Relaxed structures from a DFT study of Cu on In's site in In2O3 (Ia-3)

They can include metastable forms and reference structures, such as a clean host or a free molecule. Learned potentials proposed many of the starting structures, and made any amorphous part.

A periodic cell (CuIn63O96, charge +1, net moment 3 μB), relaxed in HSE06:
160
Lattice="-10.1395 0 10.1395 -10.1395 0 -10.1395 0 -10.1395 -10.1395" pbc="T T T"
O -9.059 -9.012 -16.764
O -11.965 -8.781 -16.347
In -10.121 -7.543 -15.562
In -7.62 -9.796 -15.2
O -13.579 -8.942 -14.163
O -9.034 -8.564 -14.028
O -11.249 -6.628 -14.04
O -6.265 -9.025 -13.641
In -9.798 -10.138 -12.672
In -4.728 -10.137 -12.659
In -12.664 -7.6 -12.685
In -7.601 -7.604 -12.668
In -10.481 -5.06 -12.678
O -11.334 -9.021 -11.715
O -8.946 -6.184 -11.707
O -14.091 -8.578 -11.365
O -8.571 -8.943 -11.255
O -3.958 -8.568 -11.298
O -6.174 -6.636 -11.322
O -11.706 -6.262 -11.271
O -11.259 -3.506 -11.337
In -10.137 -7.602 -10.485
In -12.671 -9.797 -10.144
In -2.574 -9.763 -10.081
In -7.597 -5.416 -10.141
In -12.679 -4.729 -10.148
In -15.209 -7.607 -9.805
In -5.049 -7.582 -9.758
In -10.126 -2.555 -9.816
O -16.785 -8.949 -9.019
O -6.611 -8.942 -9.017
O -11.258 -8.571 -8.95
O -13.643 -6.268 -9.031
O -8.57 -3.883 -9.023
O -14.092 -3.509 -8.952
O -11.698 -1.186 -9.041
O -9.016 -6.637 -8.946
O -3.418 -6.309 -8.935
O -1.2 -8.519 -8.788
O -14.025 -9.025 -8.586
O -16.408 -6.19 -8.58
O -6.243 -6.176 -8.567
O -11.331 -3.942 -8.574
O -8.923 -1.126 -8.596
O -3.837 -8.92 -8.476
In -10.451 -0.03 -7.687
In -10.485 -10.137 -7.602
In -5.403 -10.117 -7.589
In -17.752 -7.602 -7.615
In -12.677 -7.607 -7.607
In -7.607 -7.601 -7.603
Cu -2.593 -7.541 -7.612
In -14.866 -5.076 -7.61
In -9.799 -5.072 -7.602
In -4.703 -5.081 -7.589
In -7.589 -2.55 -7.609
In -12.678 -2.537 -7.623
O -1.24 -6.255 -6.71
O -8.948 -9.02 -6.63
O -11.339 -6.185 -6.633
O -16.406 -3.96 -6.643
O -6.259 -3.962 -6.629
O -14.017 -1.135 -6.648
O -16.374 -8.572 -6.261
O -6.195 -8.563 -6.258
O -3.881 -6.693 -6.323
O -14.106 -6.644 -6.265
O -9.04 -3.486 -6.27
O -11.248 -1.455 -6.274
O -11.712 -8.942 -6.184
O -18.722 -6.251 -6.202
O -8.578 -6.257 -6.185
O -13.633 -3.872 -6.191
O -3.508 -3.884 -6.179
O -6.652 -1.189 -6.189
In -10.142 -7.605 -5.408
In -15.225 -2.552 -5.423
In -5.075 -2.531 -5.406
In -7.607 -9.797 -5.064
In -12.678 -5.42 -5.067
In -2.517 -5.424 -5.102
In -17.747 -4.72 -5.071
In -7.608 -4.725 -5.067
In -12.719 -0.427 -5.055
In -5.054 -7.607 -4.755
In -15.218 -7.606 -4.722
In -10.135 -2.527 -4.726
O -16.785 -6.265 -3.956
O -6.627 -6.269 -3.965
O -11.704 -3.87 -3.965
O -1.566 -3.876 -3.963
O -13.643 -8.942 -3.931
O -9.021 -8.574 -3.863
O -11.258 -6.643 -3.862
O -16.324 -3.511 -3.877
O -6.189 -3.501 -3.874
O -14.114 -1.583 -3.865
O -3.956 -1.561 -3.869
O -8.583 -1.19 -3.949
O -6.231 -9.021 -3.51
O -14.017 -6.189 -3.502
O -3.872 -6.198 -3.545
O -19.084 -3.952 -3.508
O -8.945 -3.953 -3.506
O -11.344 -1.126 -3.508
In -9.801 -10.133 -2.514
In -12.679 -7.605 -2.515
In -7.6 -7.604 -2.533
In -15.553 -5.075 -2.532
In -10.477 -5.074 -2.534
In -5.408 -5.072 -2.548
In -12.671 -2.558 -2.517
In -17.742 -2.537 -2.541
In -7.606 -2.536 -2.528
In -2.538 -2.527 -2.532
In -14.866 -0.011 -2.531
O -8.948 -6.19 -1.557
O -3.874 -3.957 -1.577
O -16.398 -1.122 -1.569
O -6.268 -1.114 -1.563
O -11.333 -9.021 -1.477
O -14.005 -3.976 -1.549
O -6.177 -6.637 -1.202
O -11.247 -3.517 -1.187
O -19.158 -1.57 -1.199
O -9.026 -1.561 -1.194
O -8.579 -8.941 -1.1
O -11.707 -6.27 -1.101
O -16.773 -3.876 -1.118
O -6.631 -3.877 -1.118
O -13.64 -1.202 -1.117
O -3.507 -1.181 -1.092
In -10.157 -7.597 -0.307
In -15.203 -2.551 -0.341
In -5.073 -2.534 -0.344
In -7.602 -5.41 -0.007
In -12.654 -4.743 0.028
In -17.726 -0.349 -0.016
In -7.597 -0.337 0.005
In -10.136 -2.528 0.345
O -8.577 -3.881 1.114
O -11.71 -1.192 1.118
O -9.029 -6.646 1.196
O -14.089 -3.534 1.197
O -16.313 -1.573 1.192
O -6.173 -1.554 1.203
O -11.332 -3.937 1.577
O -8.943 -1.11 1.567
In -9.816 -5.072 2.519
In -12.68 -2.528 2.54
In -7.606 -2.532 2.532
In -15.56 -0.001 2.534
O -14.025 -1.115 3.509
O -9.032 -3.508 3.871
O -11.263 -1.56 3.883
O -6.63 -1.189 3.957
In -12.677 -0.338 5.078
In -10.141 -2.527 5.414
O -8.576 -1.19 6.19
O -11.336 -1.099 6.651

A periodic cell (CuIn63O96, net moment 2 μB), relaxed in HSE06:
160
Lattice="-10.1395 0 10.1395 -10.1395 0 -10.1395 0 -10.1395 -10.1395" pbc="T T T"
In -10.525 -10.1 -17.767
O -8.969 -9.029 -16.782
O -11.796 -8.896 -16.412
In -10.18 -7.628 -15.594
In -7.616 -9.795 -15.209
O -13.638 -8.951 -14.084
O -9.037 -8.573 -14.028
O -11.251 -6.643 -14.038
O -6.265 -9.025 -13.641
In -9.797 -10.137 -12.677
In -12.674 -7.603 -12.679
In -7.605 -7.604 -12.674
In -10.485 -5.07 -12.684
O -11.332 -9.02 -11.705
O -8.945 -6.184 -11.707
O -8.569 -8.944 -11.253
O -14.092 -8.572 -11.332
O -3.96 -8.566 -11.31
O -6.174 -6.636 -11.32
O -11.706 -6.261 -11.266
O -11.255 -3.501 -11.334
In -10.137 -7.603 -10.486
In -12.674 -9.795 -10.139
In -2.559 -9.755 -10.1
In -7.595 -5.414 -10.139
In -12.673 -4.723 -10.142
In -15.21 -7.606 -9.794
In -5.031 -7.581 -9.754
In -10.141 -2.525 -9.794
O -16.776 -8.947 -9.02
O -6.605 -8.943 -9.02
O -13.641 -6.263 -9.026
O -8.572 -3.875 -9.024
O -11.714 -1.171 -9.028
O -11.254 -8.57 -8.946
O -1.203 -8.483 -8.896
O -9.013 -6.636 -8.948
O -3.414 -6.313 -8.936
O -14.091 -3.504 -8.947
O -14.017 -9.026 -8.569
O -16.403 -6.188 -8.572
O -6.242 -6.18 -8.566
O -11.332 -3.943 -8.573
O -8.959 -1.103 -8.573
O -3.827 -8.937 -8.483
In -5.394 -10.117 -7.592
In -17.75 -7.606 -7.603
In -12.675 -7.604 -7.604
In -7.601 -7.603 -7.605
Cu -2.536 -7.605 -7.604
In -14.865 -5.069 -7.605
In -9.794 -5.067 -7.606
In -4.686 -5.109 -7.581
In -12.674 -2.53 -7.605
In -7.605 -2.535 -7.604
O -1.245 -6.272 -6.726
O -8.947 -9.021 -6.637
O -11.334 -6.183 -6.639
O -16.408 -3.958 -6.635
O -6.251 -3.967 -6.636
O -14.022 -1.125 -6.642
O -16.337 -8.573 -6.261
O -6.195 -8.567 -6.257
O -3.868 -6.726 -6.313
O -14.097 -6.639 -6.263
O -9.027 -3.499 -6.265
O -11.259 -1.535 -6.266
O -11.71 -8.946 -6.183
O -18.745 -6.266 -6.188
O -8.574 -6.262 -6.189
O -13.642 -3.877 -6.187
O -3.497 -3.899 -6.18
O -6.639 -1.195 -6.184
In -10.14 -7.604 -5.414
In -15.214 -2.537 -5.413
In -5.07 -2.545 -5.414
In -7.608 -9.796 -5.065
In -2.512 -5.455 -5.108
In -12.676 -5.414 -5.069
In -17.756 -4.731 -5.073
In -7.602 -4.726 -5.072
In -12.688 -0.324 -5.092
In -15.213 -7.606 -4.723
In -5.048 -7.617 -4.746
In -10.144 -2.524 -4.731
O -16.781 -6.265 -3.956
O -6.628 -6.27 -3.965
O -11.706 -3.872 -3.958
O -1.567 -3.889 -3.966
O -8.575 -1.195 -3.954
O -13.644 -8.948 -3.942
O -9.029 -8.573 -3.871
O -11.258 -6.637 -3.876
O -16.328 -3.508 -3.876
O -6.186 -3.504 -3.874
O -14.095 -1.565 -3.88
O -3.956 -1.568 -3.874
O -6.26 -9.024 -3.505
O -14.018 -6.189 -3.503
O -3.874 -6.189 -3.534
O -19.085 -3.954 -3.504
O -8.947 -3.952 -3.508
O -11.341 -1.104 -3.513
In -9.802 -10.135 -2.524
In -12.676 -7.606 -2.53
In -7.605 -7.605 -2.535
In -15.553 -5.072 -2.532
In -10.483 -5.065 -2.537
In -5.409 -5.074 -2.545
In -17.744 -2.534 -2.536
In -12.675 -2.535 -2.535
In -7.607 -2.536 -2.533
In -2.536 -2.535 -2.535
In -14.867 -0.004 -2.532
In -4.726 0.001 -2.524
O -8.951 -6.185 -1.564
O -14.01 -3.965 -1.556
O -3.875 -3.956 -1.571
O -16.404 -1.117 -1.561
O -6.266 -1.116 -1.565
O -11.337 -9.02 -1.534
O -6.182 -6.636 -1.198
O -11.255 -3.505 -1.189
O -19.164 -1.565 -1.195
O -9.023 -1.561 -1.193
O -8.583 -8.939 -1.104
O -11.713 -6.258 -1.124
O -16.775 -3.874 -1.115
O -6.632 -3.876 -1.117
O -13.644 -1.198 -1.111
O -3.504 -1.181 -1.103
In -10.163 -7.592 -0.324
In -15.206 -2.546 -0.338
In -5.068 -2.532 -0.343
In -7.603 -5.412 -0.004
In -12.662 -4.746 0.023
In -17.748 -0.343 0.003
In -7.595 -0.338 0.004
In -10.136 -2.532 0.344
O -8.576 -3.88 1.116
O -11.708 -1.193 1.118
O -9.016 -6.642 1.188
O -14.091 -3.535 1.197
O -16.324 -1.571 1.196
O -6.175 -1.557 1.201
O -11.328 -3.945 1.573
O -8.942 -1.112 1.566
In -9.816 -5.092 2.523
In -12.676 -2.539 2.536
In -7.605 -2.535 2.535
In -15.556 -0.003 2.537
In -10.485 0 2.536
O -14.019 -1.127 3.504
O -9.036 -3.513 3.87
O -11.26 -1.566 3.878
O -6.635 -1.189 3.955
In -12.677 -0.346 5.073
In -10.143 -2.538 5.413
O -8.579 -1.194 6.188
O -11.336 -1.113 6.641

A periodic cell (CuIn63O96, charge -1, net moment 1 μB), relaxed in HSE06:
160
Lattice="-10.1395 0 10.1395 -10.1395 0 -10.1395 0 -10.1395 -10.1395" pbc="T T T"
O -8.979 -9.022 -16.774
O -11.725 -8.943 -16.323
In -10.138 -7.605 -15.552
In -7.562 -9.784 -15.251
O -13.644 -8.946 -14.091
O -9.021 -8.573 -14.014
O -11.263 -6.634 -14.015
O -6.26 -9.026 -13.6
In -9.786 -10.133 -12.687
In -4.721 -10.136 -12.672
In -12.678 -7.61 -12.666
In -7.608 -7.609 -12.671
In -10.487 -5.069 -12.674
O -11.338 -9.031 -11.702
O -8.956 -6.191 -11.702
O -14.099 -8.582 -11.324
O -3.943 -8.569 -11.325
O -6.19 -6.644 -11.321
O -11.71 -6.266 -11.253
O -11.263 -3.504 -11.333
O -8.578 -8.95 -11.247
In -10.148 -7.613 -10.479
In -12.7 -9.803 -10.118
In -2.536 -9.792 -10.138
In -7.613 -5.412 -10.14
In -12.682 -4.737 -10.136
In -5.071 -7.602 -9.791
In -10.138 -2.534 -9.796
In -15.228 -7.665 -9.75
O -6.639 -8.948 -9.023
O -13.648 -6.283 -9.021
O -3.505 -6.265 -9.023
O -8.593 -3.889 -9.026
O -11.725 -1.196 -9.026
O -16.719 -9.014 -8.932
O -11.262 -8.578 -8.939
O -1.126 -8.57 -8.945
O -9.027 -6.647 -8.943
O -14.103 -3.514 -8.947
O -3.882 -9.022 -8.569
O -16.404 -6.191 -8.572
O -6.265 -6.181 -8.569
O -11.345 -3.956 -8.573
O -8.979 -1.117 -8.574
O -14.029 -9.067 -8.535
In -17.72 -7.641 -7.587
In -12.698 -7.63 -7.592
In -7.605 -7.601 -7.604
In -2.541 -7.601 -7.601
In -14.867 -5.085 -7.604
In -9.794 -5.063 -7.604
In -4.727 -5.054 -7.606
In -12.681 -2.538 -7.608
In -7.58 -2.498 -7.623
In -10.494 0 -7.604
O -8.942 -9.024 -6.634
O -11.328 -6.189 -6.638
O -1.205 -6.183 -6.637
O -16.405 -3.958 -6.641
O -6.264 -3.947 -6.638
O -14.022 -1.117 -6.64
O -6.184 -8.569 -6.265
O -14.08 -6.625 -6.253
O -3.963 -6.625 -6.262
O -9.012 -3.49 -6.271
O -11.265 -1.57 -6.264
O -6.576 -1.123 -6.279
O -11.694 -8.942 -6.176
O -16.394 -8.46 -6.173
O -18.732 -6.251 -6.183
O -8.568 -6.259 -6.181
O -13.644 -3.874 -6.186
O -3.508 -3.857 -6.188
In -5.087 -2.474 -5.459
In -10.135 -7.601 -5.412
In -15.211 -2.537 -5.418
In -7.604 -9.792 -5.067
In -12.669 -5.413 -5.073
In -2.542 -5.403 -5.073
In -17.752 -4.727 -5.069
In -7.592 -4.711 -5.078
In -12.675 -0.347 -5.071
In -15.219 -7.594 -4.713
In -5.071 -7.599 -4.723
In -10.127 -2.527 -4.734
O -11.698 -3.874 -3.958
O -1.571 -3.873 -3.956
O -8.549 -1.186 -3.978
O -13.636 -8.936 -3.947
O -9.021 -8.57 -3.866
O -11.249 -6.632 -3.872
O -6.637 -6.256 -3.948
O -16.789 -6.242 -3.923
O -16.329 -3.495 -3.888
O -6.175 -3.485 -3.89
O -14.083 -1.57 -3.884
O -3.959 -1.557 -3.884
O -6.259 -9.016 -3.512
O -14.014 -6.181 -3.498
O -3.876 -6.186 -3.5
O -8.94 -3.951 -3.506
O -19.096 -3.948 -3.507
O -11.322 -1.116 -3.508
In -12.668 -7.603 -2.533
In -7.595 -7.611 -2.521
In -15.561 -5.07 -2.535
In -10.474 -5.069 -2.535
In -5.417 -5.07 -2.535
In -17.747 -2.53 -2.538
In -12.668 -2.536 -2.537
In -7.594 -2.528 -2.548
In -2.538 -2.529 -2.542
In -14.861 -0.003 -2.537
O -11.322 -9.023 -1.562
O -8.94 -6.188 -1.563
O -14.013 -3.959 -1.571
O -3.876 -3.953 -1.569
O -16.399 -1.113 -1.61
O -6.259 -1.122 -1.558
O -6.175 -6.654 -1.18
O -11.249 -3.507 -1.198
O -19.161 -1.566 -1.195
O -9.021 -1.569 -1.204
O -8.549 -8.953 -1.092
O -11.698 -6.265 -1.111
O -16.789 -3.897 -1.147
O -6.637 -3.883 -1.122
O -13.636 -1.203 -1.123
O -3.504 -1.193 -1.117
In -15.219 -2.545 -0.357
In -10.127 -7.612 -0.336
In -5.071 -2.54 -0.346
In -7.592 -5.427 0.008
In -12.669 -4.727 0.003
In -17.701 -0.355 0.041
In -7.604 -0.347 -0.003
In -10.135 -2.538 0.342
O -8.568 -3.88 1.112
O -16.395 -1.68 1.102
O -11.694 -1.197 1.106
O -9.012 -6.649 1.201
O -14.08 -3.514 1.184
O -6.184 -1.57 1.195
O -11.328 -3.95 1.568
O -8.942 -1.115 1.564
In -9.794 -5.076 2.534
In -12.697 -2.51 2.523
In -7.605 -2.538 2.535
Cu -15.418 0.001 2.537
In -10.483 0 2.535
In -5.418 0 2.535
O -14.027 -1.073 3.467
O -9.026 -3.493 3.873
O -11.261 -1.561 3.87
O -6.639 -1.191 3.953
In -12.699 -0.335 5.049
In -10.148 -2.526 5.41
O -8.579 -1.189 6.178
O -11.338 -1.108 6.632
In -9.786 -0.006 7.617

A periodic cell (CuIn63O96, charge +1, net moment 3 μB), relaxed in DD-r2SCAN (23.2% exact exchange):
160
Lattice="-10.079 0 10.079 -10.079 0 -10.079 0 -10.079 -10.079" pbc="T T T"
O -9.006 -8.958 -16.662
O -11.91 -8.72 -16.235
In -10.055 -7.495 -15.466
In -7.575 -9.739 -15.109
O -13.504 -8.892 -14.07
O -11.181 -6.591 -13.956
O -8.983 -8.513 -13.941
O -6.23 -8.975 -13.559
In -9.74 -10.078 -12.594
In -4.699 -10.077 -12.582
In -12.592 -7.556 -12.607
In -7.554 -7.56 -12.591
In -10.418 -5.032 -12.603
O -11.269 -8.97 -11.644
O -8.89 -6.145 -11.638
O -14.01 -8.526 -11.292
O -6.133 -6.598 -11.255
O -11.188 -3.485 -11.272
O -8.519 -8.888 -11.183
O -3.937 -8.516 -11.23
O -11.636 -6.227 -11.201
In -10.077 -7.557 -10.421
In -12.596 -9.739 -10.081
In -7.551 -5.384 -10.081
In -12.602 -4.701 -10.086
In -2.559 -9.703 -10.018
In -10.062 -2.541 -9.76
In -15.118 -7.561 -9.745
In -5.016 -7.535 -9.699
O -16.684 -8.893 -8.966
O -6.568 -8.886 -8.966
O -13.559 -6.231 -8.978
O -8.516 -3.859 -8.972
O -11.624 -1.179 -8.991
O -11.187 -8.519 -8.893
O -8.963 -6.598 -8.89
O -3.389 -6.274 -8.882
O -14.008 -3.485 -8.895
O -1.194 -8.46 -8.728
O -13.938 -8.973 -8.53
O -16.31 -6.149 -8.527
O -6.205 -6.137 -8.515
O -11.263 -3.919 -8.522
O -8.862 -1.118 -8.547
O -3.807 -8.863 -8.416
In -10.38 -0.028 -7.651
In -10.421 -10.076 -7.555
In -17.645 -7.556 -7.569
In -12.601 -7.561 -7.56
In -7.56 -7.556 -7.557
Cu -2.575 -7.493 -7.574
In -14.776 -5.044 -7.565
In -9.74 -5.042 -7.557
In -12.598 -2.519 -7.576
In -7.54 -2.537 -7.565
In -5.368 -10.055 -7.542
In -4.674 -5.054 -7.54
O -1.235 -6.224 -6.679
O -8.891 -8.969 -6.591
O -11.273 -6.145 -6.594
O -16.309 -3.938 -6.603
O -6.222 -3.943 -6.588
O -13.929 -1.124 -6.606
O -3.853 -6.665 -6.29
O -16.274 -8.522 -6.224
O -6.155 -8.512 -6.222
O -14.025 -6.603 -6.229
O -18.607 -6.214 -6.162
O -13.548 -3.845 -6.151
O -8.989 -3.464 -6.236
O -11.175 -1.435 -6.238
O -11.642 -8.887 -6.142
O -8.526 -6.222 -6.145
O -3.486 -3.862 -6.139
O -6.613 -1.185 -6.148
In -10.081 -7.559 -5.374
In -15.133 -2.537 -5.39
In -5.044 -2.517 -5.371
In -2.501 -5.394 -5.074
In -7.562 -9.738 -5.032
In -12.602 -5.387 -5.036
In -17.639 -4.692 -5.04
In -7.563 -4.698 -5.036
In -12.646 -0.427 -5.017
In -15.127 -7.562 -4.694
In -5.023 -7.564 -4.725
In -10.075 -2.51 -4.7
O -13.561 -8.887 -3.91
O -16.685 -6.231 -3.935
O -6.587 -6.234 -3.944
O -1.557 -3.853 -3.942
O -11.633 -3.843 -3.945
O -16.223 -3.491 -3.851
O -8.531 -1.184 -3.927
O -8.972 -8.522 -3.836
O -11.189 -6.603 -3.838
O -6.15 -3.48 -3.848
O -14.034 -1.579 -3.837
O -3.935 -1.553 -3.842
O -6.2 -8.969 -3.487
O -13.931 -6.15 -3.48
O -3.847 -6.158 -3.524
O -18.968 -3.933 -3.486
O -8.89 -3.931 -3.485
O -11.278 -1.116 -3.484
In -9.745 -10.072 -2.498
In -12.602 -7.561 -2.5
In -7.556 -7.559 -2.517
In -15.459 -5.045 -2.517
In -10.413 -5.045 -2.519
In -5.374 -5.043 -2.532
In -17.635 -2.522 -2.526
In -12.595 -2.543 -2.5
In -7.561 -2.521 -2.512
In -2.522 -2.512 -2.516
In -14.776 -0.008 -2.515
O -3.848 -3.936 -1.566
O -16.3 -1.113 -1.56
O -6.233 -1.105 -1.553
O -11.269 -8.971 -1.469
O -8.893 -6.151 -1.547
O -13.919 -3.956 -1.539
O -6.138 -6.598 -1.196
O -11.175 -3.496 -1.181
O -19.045 -1.56 -1.194
O -8.974 -1.552 -1.187
O -8.529 -8.885 -1.087
O -11.637 -6.235 -1.092
O -16.673 -3.851 -1.108
O -6.591 -3.852 -1.108
O -13.557 -1.196 -1.107
O -3.485 -1.176 -1.08
In -10.1 -7.553 -0.3
In -15.11 -2.536 -0.338
In -5.042 -2.519 -0.34
In -7.556 -5.378 -0.007
In -12.577 -4.715 0.028
In -17.616 -0.346 -0.018
In -7.55 -0.334 0.007
In -10.075 -2.512 0.344
O -8.524 -3.855 1.105
O -11.639 -1.187 1.11
O -8.976 -6.607 1.192
O -14.007 -3.515 1.193
O -16.209 -1.564 1.188
O -6.13 -1.544 1.2
O -11.266 -3.916 1.569
O -8.886 -1.1 1.559
In -9.758 -5.043 2.504
In -12.605 -2.513 2.525
In -7.56 -2.516 2.518
In -15.466 -0.001 2.521
O -13.94 -1.108 3.49
O -8.981 -3.487 3.846
O -11.193 -1.552 3.858
O -6.59 -1.183 3.937
In -12.602 -0.336 5.049
In -10.08 -2.513 5.382
O -8.525 -1.186 6.151
O -11.271 -1.092 6.612

A periodic cell (CuIn63O96, net moment 2 μB), relaxed in DD-r2SCAN (23.2% exact exchange):
160
Lattice="-10.079 0 10.079 -10.079 0 -10.079 0 -10.079 -10.079" pbc="T T T"
In -10.463 -10.038 -17.662
O -8.915 -8.978 -16.682
O -11.735 -8.838 -16.316
In -10.121 -7.585 -15.501
In -7.571 -9.738 -15.118
O -13.556 -8.896 -14.001
O -11.181 -6.604 -13.953
O -8.987 -8.521 -13.942
O -6.231 -8.974 -13.558
In -9.74 -10.077 -12.601
In -12.599 -7.558 -12.603
In -7.56 -7.559 -12.598
In -10.422 -5.04 -12.609
O -11.267 -8.969 -11.635
O -8.889 -6.144 -11.638
O -14.011 -8.52 -11.266
O -6.133 -6.598 -11.254
O -11.184 -3.48 -11.269
O -8.518 -8.888 -11.182
O -3.939 -8.515 -11.243
O -11.637 -6.226 -11.197
In -10.077 -7.557 -10.422
In -12.599 -9.737 -10.079
In -7.549 -5.381 -10.078
In -12.597 -4.696 -10.081
In -2.546 -9.696 -10.037
In -15.12 -7.56 -9.736
In -4.999 -7.534 -9.695
In -10.081 -2.509 -9.736
O -16.676 -8.892 -8.968
O -6.564 -8.887 -8.97
O -13.558 -6.228 -8.974
O -8.52 -3.849 -8.973
O -11.644 -1.165 -8.977
O -11.184 -8.518 -8.89
O -8.962 -6.597 -8.892
O -3.386 -6.281 -8.88
O -14.009 -3.483 -8.891
O -1.198 -8.424 -8.837
O -13.931 -8.976 -8.517
O -16.307 -6.148 -8.519
O -6.205 -6.141 -8.514
O -11.266 -3.921 -8.522
O -8.904 -1.093 -8.52
O -3.799 -8.882 -8.423
In -17.644 -7.56 -7.557
In -12.6 -7.559 -7.558
In -7.555 -7.559 -7.56
Cu -2.521 -7.559 -7.558
In -14.777 -5.039 -7.56
In -9.736 -5.037 -7.561
In -12.598 -2.515 -7.559
In -7.56 -2.52 -7.558
In -5.36 -10.056 -7.546
In -4.657 -5.081 -7.533
O -1.242 -6.237 -6.693
O -8.892 -8.971 -6.598
O -11.268 -6.143 -6.6
O -16.312 -3.938 -6.596
O -6.216 -3.947 -6.597
O -13.936 -1.116 -6.602
O -3.843 -6.694 -6.28
O -16.237 -8.522 -6.225
O -6.156 -8.515 -6.222
O -14.016 -6.601 -6.227
O -8.976 -3.478 -6.23
O -11.188 -1.524 -6.231
O -11.641 -8.891 -6.142
O -18.635 -6.232 -6.147
O -8.523 -6.227 -6.149
O -13.56 -3.852 -6.147
O -3.476 -3.875 -6.14
O -6.6 -1.191 -6.144
In -10.079 -7.558 -5.381
In -15.123 -2.523 -5.379
In -5.04 -2.531 -5.38
In -2.496 -5.423 -5.08
In -12.612 -0.32 -5.062
In -7.563 -9.739 -5.034
In -12.601 -5.382 -5.038
In -17.65 -4.705 -5.043
In -7.558 -4.699 -5.041
In -15.122 -7.562 -4.695
In -5.017 -7.572 -4.719
In -10.084 -2.509 -4.704
O -13.563 -8.893 -3.92
O -11.189 -6.598 -3.851
O -16.681 -6.231 -3.935
O -6.588 -6.236 -3.945
O -1.559 -3.864 -3.946
O -11.637 -3.846 -3.937
O -16.227 -3.488 -3.85
O -14.014 -1.556 -3.854
O -8.524 -1.19 -3.932
O -8.978 -8.522 -3.845
O -6.147 -3.484 -3.849
O -3.936 -1.56 -3.848
O -6.225 -8.973 -3.483
O -13.932 -6.15 -3.482
O -3.848 -6.148 -3.515
O -18.969 -3.933 -3.483
O -8.891 -3.932 -3.487
O -11.276 -1.094 -3.492
In -9.745 -10.075 -2.508
In -12.6 -7.561 -2.514
In -7.56 -7.559 -2.519
In -15.46 -5.042 -2.516
In -10.421 -5.035 -2.522
In -5.375 -5.044 -2.53
In -17.638 -2.519 -2.52
In -12.6 -2.52 -2.519
In -7.561 -2.521 -2.518
In -2.521 -2.52 -2.519
In -14.779 -0.004 -2.516
In -4.699 0.001 -2.508
O -8.895 -6.146 -1.555
O -3.849 -3.936 -1.561
O -16.308 -1.108 -1.551
O -6.23 -1.107 -1.555
O -11.272 -8.971 -1.523
O -13.923 -3.946 -1.546
O -6.142 -6.597 -1.193
O -11.185 -3.484 -1.184
O -19.052 -1.556 -1.189
O -8.972 -1.552 -1.188
O -8.533 -8.883 -1.093
O -11.644 -6.223 -1.115
O -6.592 -3.851 -1.107
O -16.675 -3.85 -1.106
O -13.562 -1.193 -1.101
O -3.482 -1.176 -1.092
In -10.103 -7.547 -0.319
In -15.115 -2.531 -0.334
In -5.038 -2.517 -0.339
In -7.557 -5.38 -0.003
In -12.587 -4.72 0.024
In -17.642 -0.341 0.003
In -7.549 -0.335 0.005
In -10.076 -2.517 0.341
O -8.524 -3.855 1.107
O -11.639 -1.188 1.109
O -8.964 -6.604 1.184
O -14.011 -3.516 1.193
O -16.224 -1.562 1.192
O -6.135 -1.547 1.197
O -11.263 -3.923 1.565
O -8.887 -1.102 1.558
In -9.76 -5.063 2.508
In -12.602 -2.525 2.521
In -7.56 -2.52 2.521
In -15.463 -0.003 2.523
In -10.422 -0.001 2.522
O -13.933 -1.119 3.484
O -8.986 -3.493 3.844
O -11.19 -1.557 3.853
O -6.596 -1.185 3.934
In -12.602 -0.344 5.043
In -10.082 -2.523 5.381
O -8.528 -1.189 6.148
O -11.271 -1.104 6.602
